Relaxed surfaces of Bi5Ga2O12 (C2/m)

Miller indices refer to the conventional cell with roughly a = 12.6 Å, b = 6.1 Å, c = 7.2 Å, beta = 106.8°. A slab's termination, or an adsorbate's site, needn't be the most stable one. Unless it was free, the lattice is the bulk crystal's, which may come from another functional.

A (100) slab with CO added as an adsorbate (10 Bi, 1 C, 4 Ga and 25 O atoms), relaxed in RPBE with the first 25 atoms held:
40
Lattice="6.2165 0 0 0 7.2567 0 0 0 25.1594" pbc="T T F"
Bi 0 0.191 6.18
Bi 0 3.793 6.255
O 1.398 1.937 6.36
O 4.818 1.937 6.36
O 1.527 5.525 6.844
O 4.69 5.525 6.844
Bi 3.108 5.578 8.246
O 0 0.541 8.305
O 3.108 0.553 8.332
Ga 1.671 1.915 8.294
Ga 4.546 1.915 8.294
O 0 3.274 8.345
O 3.108 3.292 8.505
O 1.725 5.679 10.095
O 4.492 5.679 10.095
O 1.369 1.817 10.304
O 4.847 1.817 10.304
Bi 0 7.247 10.549
Bi 0 3.67 10.637
Bi 3.108 1.853 12.023
Bi 3.108 5.533 12.11
O 1.739 3.707 12.355
O 4.478 3.707 12.355
O 1.383 7.101 12.565
O 4.833 7.101 12.565
O 0 2.229 14.158
O 3.108 2.251 14.316
O 0 4.968 14.321
O 3.108 4.985 14.35
Ga 1.437 3.609 14.366
Ga 4.779 3.609 14.366
Bi 0 7.201 14.412
O 1.584 7.247 15.811
O 4.632 7.247 15.811
O 1.711 3.592 16.299
O 4.505 3.592 16.299
Bi 3.108 1.755 16.411
Bi 3.108 5.364 16.468
C 0 4.047 19.618
O 0 2.919 19.783

A (100) slab with CO added as an adsorbate (10 Bi, 1 C, 4 Ga and 25 O atoms), relaxed in RPBE with the first 25 atoms held:
40
Lattice="6.2165 0 0 0 7.2567 0 0 0 25.1594" pbc="T T F"
Bi 0 0.191 6.18
Bi 0 3.793 6.255
O 1.398 1.937 6.36
O 4.818 1.937 6.36
O 1.527 5.525 6.844
O 4.69 5.525 6.844
Bi 3.108 5.578 8.246
O 0 0.541 8.305
O 3.108 0.553 8.332
Ga 1.671 1.915 8.294
Ga 4.546 1.915 8.294
O 0 3.274 8.345
O 3.108 3.292 8.505
O 1.725 5.679 10.095
O 4.492 5.679 10.095
O 1.369 1.817 10.304
O 4.847 1.817 10.304
Bi 0 7.247 10.549
Bi 0 3.67 10.637
Bi 3.108 1.853 12.023
Bi 3.108 5.533 12.11
O 1.739 3.707 12.355
O 4.478 3.707 12.355
O 1.383 7.101 12.565
O 4.833 7.101 12.565
O 0 2.268 14.121
Ga 1.422 3.606 14.341
Ga 4.794 3.607 14.341
O 0 4.944 14.271
Bi 0 7.195 14.334
O 3.107 2.283 14.547
O 3.109 4.878 14.625
O 1.721 7.191 16.228
O 4.496 7.192 16.228
O 1.165 3.569 16.413
O 5.052 3.568 16.413
Bi 3.108 1.559 16.584
Bi 3.109 5.555 16.666
C 0 3.761 17.086
O 0 4.097 18.27

A (11-1) slab (15 Bi, 6 Ga and 36 O atoms, net moment 2.2 μB), relaxed in r2SCAN with the first 19 atoms held:
57
Lattice="6.9513 0 0 2.4112 8.1418 0 0 0 26.657" pbc="T T F"
Bi 6.593 7.381 11.763
O 3.702 4.636 11.919
O 7.902 5.494 11.944
O 3.573 1.594 11.978
Ga 2.725 6.321 12.129
O 6.26 3.085 12.548
O 8.625 8.077 12.485
Bi 1.002 1.323 12.57
O 4.305 7.371 12.646
Bi 4.291 3.059 13.328
O 6.689 6.889 14.011
O 2.322 3.032 14.109
Bi 7.58 4.795 14.087
O 2.369 6.183 14.172
Ga 8.269 7.939 14.528
O 0.68 0.624 14.713
O 4.881 1.482 14.738
O 5.01 4.523 14.679
Bi 4.4 6.879 14.894
Bi 2.357 4.457 7.282
O 3.835 2.399 7.439
O 6.628 1.419 7.538
O 8.639 6.482 7.697
Ga 5.57 2.884 7.883
O 6.89 4.208 7.935
O 4.249 5.167 7.997
Bi 6.09 6.425 7.991
O 4.556 8.1 8.368
Bi 2.464 8.051 8.866
Bi 3.231 1.648 9.391
O 2.384 3.856 9.353
O 7.297 8.132 9.515
O 5.056 3.122 9.752
Ga 4.012 4.864 9.971
O 5.813 5.744 10.051
O 0.806 1.413 10.251
O 2.984 6.52 10.263
Bi 7.108 3.87 10.386
Bi 1.474 2.247 16.271
O 7.776 4.704 16.406
O 8.009 7.74 16.394
O 2.769 0.374 16.606
Ga 4.571 1.254 16.686
O 3.526 2.996 16.905
O 3.697 6.127 17.142
O 6.198 2.262 17.304
Bi 5.352 4.47 17.266
Bi 8.529 6.208 17.791
O 6.438 6.16 18.289
O 4.333 0.951 18.66
O 1.693 1.91 18.722
Bi 4.904 7.835 18.666
Ga 3.012 3.234 18.774
O 2.355 7.778 18.96
O 1.954 4.699 19.118
O 4.747 3.719 19.218
Bi 6.226 1.661 19.375

A (100) slab (10 Bi, 4 Ga and 24 O atoms), relaxed in r2SCAN:
38
Lattice="6.0813 0 0 0 7.0654 0 0 0 24.8441" pbc="T T F"
Bi 0 0.049 7.379
Bi 0 3.583 7.406
O 1.37 1.813 7.575
O 4.712 1.813 7.575
O 1.484 5.338 8.07
O 4.598 5.338 8.07
Bi 3.041 5.378 9.427
O 0 0.446 9.468
O 3.041 0.481 9.523
Ga 1.63 1.812 9.457
Ga 4.451 1.812 9.457
O 0 3.134 9.49
O 3.041 3.173 9.677
O 1.7 5.489 11.216
O 4.381 5.489 11.216
O 1.333 1.705 11.415
O 4.748 1.705 11.415
Bi 0 6.978 11.641
Bi 0 3.522 11.758
Bi 3.041 1.694 13.086
Bi 3.041 5.304 13.203
O 1.707 3.511 13.429
O 4.374 3.511 13.429
O 1.341 6.792 13.628
O 4.741 6.792 13.628
O 0 2.043 15.167
O 0 4.735 15.321
O 3.041 2.082 15.354
Ga 1.411 3.404 15.387
Ga 4.671 3.404 15.387
O 3.041 4.77 15.376
Bi 0 6.903 15.418
O 1.557 6.943 16.774
O 4.524 6.943 16.774
O 1.671 3.403 17.269
O 4.41 3.403 17.269
Bi 3.041 1.633 17.438
Bi 3.041 5.166 17.465

A (11-2) slab (20 Bi, 8 Ga and 48 O atoms, net moment 2.9 μB), relaxed in r2SCAN:
76
Lattice="6.9513 0 0 -0.2489 12.0833 0 0 0 25.9355" pbc="T T F"
O 0.349 11.201 7.325
O 3.028 10.446 7.58
O 6.686 8.514 7.682
O 3.63 2.713 7.825
O 6.314 4.253 7.875
O 2.285 7.964 7.854
Ga 1.313 9.628 7.853
Bi 4.067 0.534 8.329
Bi 0.979 2.797 8.284
Bi 0.617 6.688 8.363
Bi 4.296 8.9 8.366
Bi 4.414 4.414 8.675
O 6.244 1.375 8.779
O 2.356 4.781 9.104
O 1.935 0.77 9.153
O 5.061 6.357 9.159
O 5.24 10.823 9.221
Ga 0.025 11.77 9.173
O 1.053 10.155 9.677
O 0.714 2.847 10.467
O 4.9 3.542 10.462
O 0.852 7.25 10.5
O 3.589 8.836 10.546
O 4.292 0.801 10.556
Ga 5.91 1.932 10.747
O 6.902 0.252 11.079
Bi 5.328 7.168 11.34
Bi 2.069 1.15 11.431
Bi 1.515 4.91 11.381
Bi 1.619 9.113 11.421
Bi 4.909 10.947 11.47
O 3.553 5.87 11.807
O 6.612 9.311 12.137
O 6.186 5.296 12.24
O 2.438 10.9 12.198
O 2.832 3.27 12.307
Ga 4.614 4.104 12.278
O 5.642 2.475 12.671
O 2.161 8.123 13.264
O 4.971 7.327 13.629
O 1.617 5.301 13.695
Ga 3.189 6.493 13.658
O 5.115 11.78 13.737
O 1.19 1.286 13.799
O 4.249 4.727 14.128
Bi 6.183 1.485 14.515
Bi 5.734 9.447 14.505
Bi 2.645 11.733 14.465
Bi 2.474 3.429 14.595
Bi 6.287 5.688 14.554
O 0.901 10.345 14.857
Ga 1.893 8.665 15.188
O 4.214 1.761 15.389
O -0.001 3.347 15.435
O 3.51 9.796 15.38
O 2.903 7.056 15.474
O 0.138 7.751 15.468
O 6.75 0.443 16.259
O 2.314 11.858 16.714
O 2.741 4.24 16.776
O 5.447 5.817 16.831
O 5.868 9.828 16.783
Ga 0.578 10.911 16.763
O 1.559 9.223 17.157
Bi 3.389 6.183 17.26
Bi 3.507 1.698 17.569
Bi 0.234 3.909 17.573
Bi 3.735 10.064 17.606
Bi -0.128 7.8 17.652
Ga 6.489 0.969 18.082
O 5.517 2.633 18.081
O 1.488 6.344 18.06
O 4.172 7.884 18.111
O 1.117 2.083 18.254
O 4.774 0.151 18.355
O 0.253 11.48 18.611

A (310) slab (20 Bi, 8 Ga and 48 O atoms), relaxed in r2SCAN with the first 30 atoms held:
76
Lattice="7.0654 0 0 1.8497 10.9025 0 0 0 27.7777" pbc="T T F"
O 3.529 2.454 11.495
O 7.07 2.052 11.699
Bi 5.351 3.753 12.043
Bi 1.737 3.736 12.067
Bi 0 0 12.224
O 2.196 0.003 12.219
O 6.719 10.899 12.229
Bi 3.565 7.15 12.404
Bi 7.178 7.166 12.38
O 1.845 8.851 12.748
Ga 3.533 1.198 13.008
O 3.529 4.774 13.014
O 5.386 8.449 12.952
O 7.07 4.748 13.464
O 2.218 2.546 13.886
O 4.848 2.542 13.891
O 7.061 0.34 14.314
O 3.536 0.314 14.764
Ga 3.533 3.89 14.77
O 3.529 7.542 14.825
O 7.07 7.14 15.029
Bi 1.737 8.825 15.398
Bi 5.351 8.841 15.373
O 2.196 5.091 15.549
O 4.87 5.085 15.559
Bi 7.065 5.088 15.554
Bi 1.715 1.336 15.735
Bi 5.328 1.352 15.71
O 7.061 3.036 16.079
O 3.536 2.635 16.283
O 6.633 3.697 7.2
O 1.479 0.738 8.005
O 5.048 8.588 8.127
O 5.476 0.982 8.246
Ga 5.718 4.843 8.336
O 2.053 8.301 8.306
Bi 7.057 2.214 8.573
O 4.225 5.847 8.739
Bi 1.936 6.071 8.741
O 6.762 6.322 8.725
Bi 7.16 9.58 8.673
Bi 3.498 9.701 8.937
Bi 3.543 1.987 9.266
O 1.546 3.232 9.418
O 5.532 3.389 9.587
Ga 5.313 7.205 9.624
O 5.275 10.754 9.765
O 1.861 10.47 10.078
O 6.663 8.528 10.507
O 4.025 8.475 10.579
O 1.897 6.168 10.811
O 5.416 6.231 11.319
Ga 5.396 9.722 11.507
Ga 3.52 6.269 16.271
O 3.499 9.759 16.458
O 7.018 9.823 16.967
O 4.89 7.516 17.199
O 2.252 7.463 17.271
O 7.054 5.521 17.7
O 3.64 5.237 18.013
O 1.534 1.699 18.191
Ga 3.602 8.786 18.154
O 5.519 1.856 18.36
Bi 3.522 3.101 18.512
Bi 5.417 6.289 18.84
Bi 6.979 9.919 19.037
O 4.69 10.144 19.038
Bi 1.755 6.411 19.105
O 2.153 9.669 19.053
Bi 7.074 2.874 19.204
Ga 1.348 0.245 19.442
O 1.589 4.106 19.532
O 6.862 7.689 19.472
O 3.867 7.402 19.65
O 5.587 4.35 19.773
O 0.432 1.391 20.577

A (111) slab (15 Bi, 6 Ga and 36 O atoms, net moment 0.9 μB), relaxed in r2SCAN:
57
Lattice="6.9513 0 0 0.78 9.2894 0 0 0 26.6328" pbc="T T F"
Bi 2.061 7.044 7.236
O 1.413 0.102 7.378
O 2.321 5.017 7.871
O 3.928 7.548 8.01
O 3.152 2.094 8.282
Ga 3.017 0.23 8.414
Bi 0.121 0.717 9.032
O 1.075 7.525 9.093
Bi 2.716 3.752 9.424
Bi 5.525 6.632 9.384
O 5.426 9.2 9.392
O 4.784 4.47 9.518
O 0.674 2.946 9.687
O 1.915 0.047 10.09
Ga 2.352 7.372 10.508
O 2.199 5.421 10.763
O 4.204 7.278 10.968
O 3.596 2.673 11.125
Bi 5.985 3.427 11.106
Bi 3.906 0.373 11.39
O 6.376 5.625 11.368
O 6.166 1.129 11.56
O 1.407 7.568 12.118
Ga 1.114 5.614 12.344
O 0.766 3.597 12.588
O 5.096 3.921 13.068
Bi 4.964 6.247 13.154
Bi 0 0 13.316
O 1.891 0.804 13.298
O 5.84 8.485 13.335
Bi 2.767 3.042 13.478
O 2.636 5.368 13.565
O 6.965 5.693 14.045
Ga 6.617 3.676 14.289
O 6.325 1.721 14.515
O 1.565 8.161 15.073
Bi 3.825 8.916 15.243
O 1.355 3.664 15.265
Bi 1.746 5.863 15.527
O 4.135 6.616 15.508
O 3.528 2.011 15.665
O 5.533 3.868 15.869
Ga 5.379 1.917 16.125
O 5.816 9.242 16.543
O 7.057 6.343 16.946
O 2.947 4.819 17.115
O 2.305 0.09 17.241
Bi 2.207 2.657 17.249
Bi 5.015 5.538 17.209
O 6.657 1.765 17.54
Bi 7.61 8.572 17.601
Ga 4.715 9.06 18.219
O 4.579 7.196 18.351
O 3.803 1.741 18.623
O 5.41 4.273 18.762
O 6.318 9.188 19.255
Bi 5.67 2.245 19.397

A (001) slab (20 Bi, 8 Ga and 48 O atoms, net moment 0.1 μB), relaxed in r2SCAN with the first 28 atoms held:
76
Lattice="6.9513 0 0 -1.6312 10.9373 0 0 0 27.958" pbc="T T F"
Ga 6.638 1.745 11.62
Ga 1.094 4.638 11.62
Ga 2.346 7.214 11.62
Ga 3.754 10.107 11.62
O 1.46 1.129 12.201
O 2.674 3.623 12.201
O 4.121 6.597 12.201
O 5.334 9.092 12.201
Bi 4.962 4.349 12.703
Bi 0.671 9.817 12.703
O 5.661 0.628 12.898
O 0.043 3.361 12.876
O 1.369 6.096 12.898
O 2.703 8.829 12.876
Bi 1.782 2.514 13.979
Bi 4.442 7.983 13.979
O 3.102 0.283 14.536
O 4.353 2.853 14.536
O 5.762 5.751 14.536
O 0.062 8.322 14.536
Bi 5.071 0.914 14.994
Bi 0.78 6.383 14.994
O 0.089 1.546 15.452
O 1.498 4.444 15.452
O 2.749 7.015 15.452
O 4.159 9.913 15.452
Bi 4.069 4.783 16.009
Bi -0.222 10.252 16.009
Bi 3.661 1.624 7.424
O 5.683 2.2 8.003
O 1.945 7.647 8.001
O 0.394 4.713 8.067
O 2.726 10.632 8.051
Bi 2.377 5.58 8.326
Bi 0.014 0.086 8.414
O 1.998 0.963 8.785
O 3.363 3.19 8.89
O -0.439 9.242 8.864
O 4.633 5.646 8.962
Bi 5.862 3.965 9.214
Bi 1.633 9.242 9.21
O 3.406 8.621 10.303
O 6.416 0.285 10.397
O 0.73 2.972 10.382
O 2.082 5.74 10.394
Bi 5.482 7.414 10.469
Bi 2.73 2.034 10.594
O 5.023 2.739 10.934
O 1.933 10.83 10.9
O -0.636 5.221 11.001
O 0.835 8.207 10.98
O 4.519 1.167 17.028
O 0.1 6.732 17
O 5.796 3.941 17.08
Bi 0.835 3.015 17.281
Bi 3.515 8.378 17.272
O 1.486 9.421 17.251
O 3.073 3.571 17.717
O 1.728 0.787 17.761
O 4.168 6.106 17.812
O -1.157 9.329 17.864
Ga 3.51 0.169 18.328
Ga 0.326 8.089 18.368
Ga 4.795 2.647 18.486
Ga 6.116 5.469 18.556
O 6.587 1.957 18.703
O 0.866 4.561 18.702
O 2.198 7.538 19.111
O 3.482 10.004 19.126
Bi 0.328 0.003 19.35
Bi 2.98 5.135 19.361
O -0.606 7.013 19.536
O 3.846 1.485 19.576
O 4.981 4.247 19.553
O 0.777 9.797 19.784
Bi 2.429 8.965 20.606

A (311) slab (20 Bi, 8 Ga and 48 O atoms), relaxed in r2SCAN:
76
Lattice="9.3221 0 0 -4.5488 10.0794 0 0 0 27.5473" pbc="T T F"
Bi 6.522 2.603 7.457
O -0.294 2.864 7.521
O 4.646 2.176 8.391
Bi -0.062 4.673 8.587
O 7.387 1.131 8.662
O 6.931 4.228 8.743
Ga -0.108 1.696 9.026
O 1.709 1.401 9.138
O 2.27 4.387 9.168
Bi 3.257 2.582 9.851
Bi 2.62 6.432 9.926
O -0.428 3.333 10.192
O 4.844 6.602 10.183
Ga 6.844 3.715 10.548
O 0.405 6.311 10.542
O 8.892 0.581 10.648
Bi 6.578 0.27 10.713
O 4.905 3.791 10.786
O 3.998 0.779 10.853
Bi 5.386 8.543 11.125
O 3.157 8.406 11.411
O -2.294 5.279 11.608
O 6.978 2.188 11.651
O 2.28 2.737 11.726
Ga 5.06 5.46 11.714
O 3 5.711 11.923
O -1.53 8.213 11.999
Bi 0.121 2.153 12.144
Bi -0.541 6.39 12.351
Bi 3.371 0.142 12.727
O 5.537 0.115 12.946
O 5.056 7.163 12.859
O 1.251 0.167 13.016
Ga 2.985 7.415 13.054
O 0.254 4.662 13.188
O 1.057 7.469 13.331
Bi 2.691 4.135 13.549
O 5.001 4.542 13.498
O 3.739 1.824 14.049
Bi 6.05 2.232 13.999
O 3.134 8.977 14.217
O 8.486 1.704 14.359
O -1.833 6.199 14.531
Ga 1.207 9.03 14.493
O 3.204 6.251 14.602
O -0.864 9.282 14.688
Bi 5.37 6.224 14.82
Bi 4.732 10.056 15.196
Bi -0.702 4.213 15.403
O -3.6 8.233 15.548
O 5.74 0.655 15.625
Ga 3.681 0.906 15.834
O 6.461 3.629 15.821
O 1.712 1.087 15.939
O 1.762 4.178 15.897
O 1.035 8.039 16.136
Bi -1.194 7.903 16.422
O 4.742 5.587 16.694
O 3.835 2.575 16.762
Bi 2.162 6.096 16.834
O -0.152 5.785 16.899
O 8.335 0.055 17.006
Ga 1.897 2.651 16.999
O -0.154 3.033 17.355
O -0.652 9.844 17.364
Bi 1.572 10.014 17.622
Bi 5.483 3.784 17.697
O 6.471 1.979 18.379
O 7.031 4.965 18.409
Ga -0.473 4.67 18.522
O 1.81 2.138 18.805
O 1.353 5.235 18.885
Bi -0.52 1.693 18.961
O 4.094 4.19 19.156
O -0.288 3.502 20.026
Bi 2.218 3.763 20.09

A (31-1) slab (20 Bi, 8 Ga and 48 O atoms), relaxed in r2SCAN:
76
Lattice="8.4914 0 0 2.1622 9.0679 0 0 0 29.2196" pbc="T T F"
Bi 3.333 1.359 7.427
O 4.756 7.849 7.556
O 4.286 3.079 8.186
O 4.714 0.147 8.432
Bi 3.118 7.986 8.826
O 1.875 1.218 8.922
Ga 6.04 7.469 8.897
O 5.948 5.603 9.061
O 2.957 5.849 9.468
Bi 4.452 4.364 9.791
Bi 6.068 0.622 10.226
O 7.43 7.537 10.266
O 4.671 8.151 10.262
Ga 2.634 1.172 10.634
O 5.888 2.939 10.63
Bi 9.272 5.957 10.585
O 2.929 3.108 10.777
O 8.636 3.707 10.971
O 10.02 8.145 11.137
O 4.281 0.664 11.467
O 5.101 5.106 11.76
Bi 6.019 7.399 12.038
O 1.419 1.324 12.076
Ga 1.61 3.298 12.177
Bi 6.985 3.738 12.267
O 1.861 5.37 12.38
O 7.713 5.807 12.392
O 6.965 1.406 12.563
Bi 10.613 9.001 12.963
O 3.699 7.734 13.353
O 2.931 3.184 13.611
O 8.727 3.64 13.649
Bi 3.753 5.29 13.668
Bi 4.757 1.59 13.785
Ga 9.005 5.707 13.864
O 9.266 7.661 13.962
O 6.571 8.429 14.092
O 5.87 3.828 14.154
O 0.444 0.769 15.066
O 1.905 5.237 15.128
O 7.701 6.004 15.258
Bi 1.556 3.007 15.435
Ga 7.962 7.959 15.356
O 6.078 0.957 15.571
O 3.383 1.414 15.609
Bi 4.723 8.375 15.552
O 4.777 5.931 15.867
Bi 6.354 4.665 16.257
O 7.84 3.192 16.657
O 9.254 7.858 16.828
O 6.615 8.295 16.839
Bi 7.82 0.86 16.953
Ga 4.704 1.299 17.043
O 4.895 3.273 17.144
Bi 2.457 6.267 17.182
O 3.375 8.559 17.459
O 2.033 3.934 17.753
O 6.947 5.52 18.082
O 6.169 0.89 18.249
O 3.385 1.49 18.442
O 0.425 1.659 18.59
Ga 3.68 3.426 18.586
Bi 7.695 7.708 18.634
Bi 8.737 3.975 18.994
O 3.805 5.515 18.957
O 9.538 6.129 18.954
Bi 1.862 0.233 19.428
O 5.519 7.817 19.752
O 2.528 8.062 20.158
O 4.439 3.38 20.297
Ga 2.436 6.197 20.322
Bi 5.358 5.679 20.394
O 1.599 4.45 20.788
O 2.028 1.519 21.033
O 3.72 5.817 21.663
Bi 2.981 3.239 21.793

A (31-3) slab (25 Bi, 10 Ga and 60 O atoms), relaxed in r2SCAN:
95
Lattice="11.0583 0 0 -5.1729 10.9228 0 0 0 25.3263" pbc="T T F"
O 2.731 5.941 7.34
Bi 3.666 7.844 7.376
O 6.364 9.249 7.631
O 3.28 3.182 7.793
O 5.188 6.531 7.995
Ga 4.191 4.798 8.15
Bi 7.383 7.444 8.225
O 0.256 7.259 8.406
O 3.898 10.287 8.53
Bi -1.588 3.925 8.572
O 0.555 4.347 8.845
Bi 5.819 10.907 8.768
O 5.8 4.059 8.857
Ga 1.558 6.105 8.939
O 1.828 0.972 8.978
O -0.66 1.957 9.217
O -2.289 8.769 9.273
O 2.95 7.706 9.374
Bi 2.15 3.055 9.475
O -1.901 5.87 9.506
Bi -1.164 10.86 9.452
O 6.259 0.919 9.76
O 3.055 5.03 9.768
Ga -0.743 7.55 9.916
O 6.807 7.312 10.302
Bi 2.397 10.043 10.272
O 8.225 3.368 10.358
O 3.873 2.127 10.513
Bi 6.016 2.834 10.529
O 0.093 9.268 10.451
O 6.227 10.022 10.559
Bi 4.384 6.696 10.758
O 0.737 6.453 10.885
Ga -3.312 8.897 11.091
O -2.127 10.455 11.382
O 8.931 0.477 11.46
O 1.426 3.384 11.486
Bi 8.1 5.721 11.488
Bi -0.995 2.398 11.614
O -1.842 7.656 11.616
O 5.845 4.553 11.701
O 4.097 8.651 11.771
Ga 5.307 10.101 12.244
O 6.311 1.859 12.502
O 3.101 6.069 12.633
O 1.769 9.962 12.557
Bi 2.517 1.507 12.656
O -1.051 4.742 12.693
Bi 1.025 5.406 12.663
Bi -0.466 9.305 12.67
O 0.282 0.85 12.769
O 6.798 8.953 12.824
Ga 7.802 0.71 13.082
O 9.012 2.161 13.555
O 7.264 6.259 13.625
O 3.892 3.156 13.711
Bi 3.046 8.414 13.712
Bi 5.009 5.091 13.838
O 0.625 7.427 13.84
O 4.178 0.357 13.945
O 4.178 10.335 13.866
Ga 5.363 1.914 14.235
O 1.313 4.358 14.441
Bi 8.725 4.116 14.568
O 6.882 0.79 14.767
Bi 7.093 7.978 14.797
O -1.823 8.685 14.813
O 1.957 1.543 14.876
O 6.302 3.5 15.024
O 4.884 7.444 14.969
Bi -0.347 0.769 15.054
Ga 2.794 3.262 15.41
O -1.005 5.781 15.559
O -4.209 9.893 15.567
O 3.952 4.942 15.821
Bi -0.1 7.756 15.852
Bi -1.958 10.875 15.874
O -0.9 3.106 15.952
O 4.34 2.043 16.054
O 2.711 8.855 16.109
O 0.223 9.839 16.348
Ga 0.492 4.706 16.387
O 1.495 6.464 16.481
O 7.309 6.753 16.469
Bi 2.117 10.828 16.558
O 9.211 0.525 16.796
Bi 3.639 6.886 16.755
O 1.795 3.553 16.921
Bi 5.726 3.368 17.102
Ga -2.14 6.014 17.177
O 7.921 4.281 17.331
O -1.229 7.63 17.534
O 6.745 1.563 17.695
Bi 9.443 2.968 17.951
O -0.68 4.871 17.987
